Relaxed point defects in Mg2PtNi3 (R-3m)

Each is one defect in a periodic cell, named by the atoms that it adds and removes. Nearby atoms may have rearranged, and its site needn't be the most stable one. Unless it was free, the lattice is the bulk crystal's, which may come from another functional.

One Mg vacancy (Mg23Ni36Pt12, net moment 12.9 μB), relaxed in r2SCAN:
71
Lattice="9.5791 0 0 -14.3686 8.2957 0 -23.9477 13.8262 12.487" pbc="T T T"
Pt 4.79 0.016 0.001
Pt -7.171 4.14 0.001
Pt -2.408 4.14 0.001
Mg -2.407 1.39 0.548
Mg 2.407 1.39 0.548
Mg -4.79 5.516 0.548
Mg -9.579 5.53 0.561
Ni -5.948 3.434 2.065
Ni -3.631 3.434 2.065
Ni -1.161 3.434 2.059
Ni 1.161 3.434 2.059
Ni -7.183 5.573 2.059
Ni -2.396 5.573 2.059
Ni -13.135 7.583 2.058
Ni -10.814 7.584 2.059
Ni -8.344 7.584 2.059
Ni -6.023 7.583 2.058
Ni -14.369 9.721 2.058
Ni -9.579 9.724 2.065
Mg -9.579 5.53 3.635
Mg -4.79 5.533 3.632
Mg -16.761 9.677 3.632
Mg -11.976 9.677 3.632
Pt -14.369 8.296 4.143
Pt -9.579 8.293 4.144
Pt -21.555 12.445 4.144
Pt -16.761 12.445 4.144
Mg -19.158 11.061 4.733
Mg -11.966 6.908 4.754
Mg -7.192 6.908 4.754
Mg -14.369 11.07 4.754
Ni -4.79 6.9 6.224
Ni -15.577 8.993 6.224
Ni -13.16 8.993 6.224
Ni -10.778 8.981 6.246
Ni -8.381 8.981 6.246
Ni -16.758 11.063 6.246
Ni -11.98 11.063 6.246
Ni -20.36 13.139 6.246
Ni -17.956 13.139 6.246
Ni -22.751 13.135 6.255
Ni -15.566 13.135 6.255
Ni -23.948 15.209 6.255
Mg -19.158 11.061 7.78
Mg -14.369 10.862 7.86
Mg -26.515 15.309 7.86
Mg -21.38 15.309 7.86
Pt -16.809 9.705 8.349
Pt -11.928 9.705 8.349
Pt -23.948 13.826 8.328
Pt -19.158 13.773 8.349
Mg -21.579 12.459 8.83
Mg -16.737 12.459 8.83
Mg -23.948 16.561 8.83
Ni -19.158 12.397 10.447
Ni -14.369 12.402 10.415
Ni -25.181 14.538 10.415
Ni -22.715 14.538 10.415
Ni -20.403 14.517 10.423
Ni -17.914 14.517 10.423
Ni -26.318 16.551 10.423
Ni -21.577 16.551 10.423
Ni -32.37 18.689 10.447
Ni -29.912 18.707 10.423
Ni -27.563 18.707 10.423
Ni -25.105 18.689 10.447
Mg -28.737 16.591 11.757
Mg -23.948 16.588 11.921
Mg -35.925 20.741 11.921
Mg -31.129 20.741 11.921
Pt -23.948 13.826 12.482
